Relaxed structures from a DFT study of an N dangling bond (backed by two Si) near the interface of Si3N4 on the polar faces of Al0.25Ga0.75N

They can include metastable forms and reference structures, such as a clean host or a free molecule. Learned potentials proposed many of the starting structures, and made any amorphous part.

A reaction's end (Al20Ga55H20N146Si50, net moment 1 μB), relaxed in HSE06:
291
Lattice="11.4786 0 0 -0.4415 11.4701 0 -0.3003 -0.2072 23.7841" pbc="T T T"
H 7.293 10.324 0.019
N 10.195 1.206 0.477
N 0.039 6.636 0.534
N 9.174 4.414 0.68
N 6.991 1.984 0.801
N 3.832 2.718 0.829
N 0.751 3.526 0.839
N 6.089 5.03 0.76
N 2.122 8.904 0.844
N 10.561 9.686 0.828
N 4.304 11.079 0.766
N 8.305 7.377 0.918
N 5.243 8.045 0.913
N 1.634 0.419 0.957
N 3.099 5.81 0.963
N 7.469 10.424 1.006
Ga 8.74 2.505 1.247
Ga 10.139 7.861 1.334
Al 9.249 10.973 1.321
Ga 6.537 0.278 1.421
Ga 3.362 0.896 1.432
Al 0.405 1.683 1.357
Ga 5.686 3.195 1.395
Ga 10.952 4.877 1.395
Ga 7.832 5.578 1.441
Ga 1.787 7.054 1.374
Al 0.837 10.192 1.423
Ga 2.579 4.098 1.457
Al 4.763 6.271 1.451
Ga 6.986 8.635 1.543
Ga 3.9 9.333 1.493
N 9.226 10.94 3.236
N 0.356 1.758 3.272
N 8.791 2.518 3.253
N 10.963 4.849 3.308
N 10.101 7.843 3.293
N 0.86 10.078 3.33
N 6.525 0.207 3.369
N 3.493 0.957 3.379
N 5.66 3.324 3.355
N 2.574 4.056 3.404
N 7.824 5.55 3.365
N 4.826 6.331 3.373
N 1.731 7.115 3.37
N 3.896 9.323 3.418
N 6.947 8.615 3.451
Ga 1.686 0.449 3.915
Ga 10.097 1.244 3.941
Ga 6.996 2.015 3.926
Ga 9.201 4.29 3.95
Al 3.041 5.831 3.917
Ga 10.545 9.649 3.931
Ga 3.902 2.756 3.986
Ga 0.802 3.523 3.964
Al 6.087 5.058 3.973
Ga -0.035 6.61 3.992
Ga 8.329 7.344 3.977
Al 5.215 8.08 4.013
Al 2.138 8.856 3.996
Ga 7.451 10.437 3.969
Ga 4.343 11.145 4.033
N 2.998 5.843 5.846
N 1.693 0.461 5.889
N 10.095 1.227 5.893
N 6.986 1.958 5.899
N 3.893 2.75 5.928
N 0.773 3.545 5.918
N 9.25 4.3 5.9
N 6.106 5.043 5.858
N -0.033 6.559 5.941
N 8.334 7.36 5.912
N 5.191 8.129 5.892
N 2.163 8.852 5.897
N 10.534 9.651 5.882
N 7.421 10.455 5.92
N 4.367 11.13 5.983
Al 6.546 0.213 6.53
Ga 8.76 2.499 6.511
Ga 5.667 3.258 6.531
Ga 2.568 4.052 6.519
Al 10.981 4.801 6.522
Ga 7.872 5.558 6.496
Ga 4.772 6.32 6.513
Al 1.721 7.093 6.489
Ga 10.111 7.874 6.532
Ga 6.974 8.644 6.504
Al 3.893 9.365 6.521
Ga 0.83 10.147 6.546
Ga 9.209 10.917 6.542
Ga 3.451 0.964 6.562
Ga 0.384 1.738 6.555
N 6.535 0.215 8.434
N 10.989 4.788 8.418
N 7.825 5.551 8.432
N 1.724 7.093 8.379
N 6.944 8.624 8.447
N 3.921 9.327 8.411
N 3.421 0.999 8.523
N 0.415 1.699 8.525
N 8.755 2.5 8.453
N 5.63 3.282 8.489
N 2.609 4.006 8.48
N 4.825 6.313 8.472
N 10.103 7.909 8.473
N 0.844 10.189 8.518
N 9.209 10.913 8.494
Ga 9.197 4.308 9.027
Al 6.104 5.031 9.049
Ga -0.041 6.601 9.023
Ga 8.312 7.357 9.015
Al 5.221 8.087 9.027
Ga 10.086 1.234 9.106
Ga 6.979 1.997 9.09
Al 3.896 2.756 9.101
Ga 0.842 3.514 9.128
Ga 3.02 5.813 9.088
Ga 2.152 8.855 9.106
Ga 7.424 10.407 9.084
Ga 4.309 11.132 9.062
Al 1.715 0.452 9.164
Ga 10.557 9.691 9.189
N 6.125 4.997 10.942
N -0.021 6.639 10.947
N 8.34 7.378 10.923
N 5.209 8.082 10.914
N 10.066 1.292 11.05
N 3.899 2.763 11
N 9.193 4.309 10.95
N 2.961 5.839 11.035
N 7.427 10.408 11.048
N 4.262 11.044 11.002
N 1.683 0.449 11.087
N 7.035 1.978 11.061
N 0.817 3.494 11.124
N 2.175 8.803 11.073
N 10.554 9.751 11.208
Ga 10.966 4.862 11.523
Ga 6.461 0.165 11.592
Al 0.351 1.706 11.643
Al 8.784 2.575 11.576
Ga 5.666 3.226 11.627
Ga 7.858 5.616 11.579
Ga 4.78 6.268 11.555
Ga 10.095 7.896 11.602
Ga 6.98 8.592 11.563
Al 3.923 9.261 11.598
Ga 3.472 0.963 11.702
Al 1.665 7.069 11.673
Ga 2.601 4.055 11.78
Ga 9.127 11.025 11.752
Ga 0.94 10.114 11.86
H 0.233 1.509 13.223
H 3.701 1.118 13.285
N 6.09 0.022 13.425
N 8.941 2.942 13.382
N 10.794 5.193 13.45
N 6.972 8.269 13.449
N 8.073 5.761 13.492
N 5.005 6.098 13.452
N 1.384 7.153 13.545
N 9.983 7.805 13.494
N 4.052 8.682 13.551
N 5.566 3.136 13.731
N 2.943 4.276 13.658
N 9.015 0.005 13.806
N 1.575 9.83 13.806
H 6.536 3.391 13.945
H -0.021 4.529 13.874
Si 9.15 4.561 13.926
H 4.258 9.615 13.942
Si 8.387 7.402 14.004
Si 5.482 7.608 14.039
Si -0.222 6.833 14.112
Si 4.544 4.649 14.213
H 0.445 2.652 14.305
Si 2.377 8.343 14.309
H 9.314 10.981 14.354
Si 5.606 1.352 14.456
Si 6.951 11.194 14.487
Si 8.835 1.726 14.569
N 0.551 3.388 15.013
N 7.258 1.389 15.149
Si 2.171 3.904 15.126
Si 0.901 10.605 15.099
N 1.528 0.806 15.374
N 10.673 10.653 15.506
N 9.202 4.316 15.593
N 3.369 2.747 15.709
N 8.454 7.845 15.712
N 4.656 0.477 15.771
N 10.093 1.84 15.774
N 5.68 7.654 15.751
N 6.582 10.178 15.783
N 4.697 4.84 15.944
N -0.395 6.779 15.864
Si 10.612 3.46 16.027
N 2.8 8.047 16.002
Si -0.097 0.808 16.118
Si 3.023 1.187 16.145
H 9.026 5.1 16.204
N 1.939 5.251 16.256
Si 7.027 8.588 16.287
Si 9.797 7.572 16.743
Si 4.365 7.934 16.744
N 1.272 10.022 16.739
Si 4.536 3.35 16.842
Si 5.265 10.869 16.775
H 6.435 2.081 16.939
Si 0.485 5.749 17.007
Si 3.436 5.399 17.053
Si -0.382 10.191 17.124
Si 2.5 9.165 17.438
N 4.232 9.58 17.37
N 11.058 4.206 17.474
N 5.691 2.368 17.58
H 6.818 6.038 17.701
N -0.168 0.304 17.834
N 2.576 1.37 17.786
N 10.291 8.91 17.776
N 9.405 6.429 17.947
N 4.048 6.708 17.949
N 6.835 0.116 18.025
N 7.076 8.77 18.002
N 3.5 4.015 18.06
H 2.022 0.633 18.193
N 0.608 6.756 18.433
Si 7.936 5.988 18.658
Si 7.363 10.364 18.724
Si 2.681 2.742 18.797
Si 10.08 3.906 18.936
Si 5.917 1.287 19.004
N 9.796 2.228 19.173
N 8.374 4.428 19.21
Si 10.576 6.525 19.226
N 2.104 8.856 19.178
Si 10.377 0.655 19.264
N 8.976 10.661 19.352
Si 10.105 9.295 19.476
Si 6.503 8.128 19.566
Si 4.279 6.282 19.668
N 4.982 -0.061 19.808
N 1.332 3.057 19.843
Si 1.606 7.276 19.784
N 10.953 5.003 19.942
N 3.83 2.295 19.968
N 5.43 4.908 20.025
N 2.568 5.875 20.13
N 7.501 6.866 20.1
N 4.896 7.93 20.116
N 6.401 2.481 20.231
N 9.899 7.78 20.169
N 6.641 9.757 20.167
Si 7.12 4.038 20.294
N 2.134 0.334 20.359
N -0.028 9.901 20.423
Si 1.718 10.076 20.416
Si 1.146 4.677 20.479
Si 3.775 0.738 20.649
Si 4.901 3.37 20.609
Si 4.785 9.748 20.645
Si 1.132 1.624 20.901
N 10.979 0.952 20.998
H -0.394 10.689 20.964
Si 8.693 7.378 21.319
H 0.15 8.228 21.348
N 0.699 7.372 21.4
N 3.138 9.897 21.511
Si 7.261 10.092 21.767
N 8.37 0.276 22.026
N 7.35 4.322 22.034
N 0.779 4.836 22.191
N 9.545 6.034 22.213
N 8.2 8.745 22.176
H 7.558 0.83 22.313
N 4.066 0.945 22.328
N 4.507 3.647 22.264
N 5.529 10.15 22.251
Si 9.798 1.262 22.39
N 1.664 2.3 22.4
N 10.108 3.04 22.39
H 5.468 6.142 22.389
Si -0.167 6.244 22.493
Si 8.957 4.41 22.691
Si 5.764 4.751 22.787
Si 4.05 10.832 22.799
Si 3.422 2.416 22.893
Si 0.369 3.355 22.9
H 1.889 8.684 23.609
H 10.21 9.459 23.59
H 7.952 7.334 23.693
H 4.974 7.889 23.678
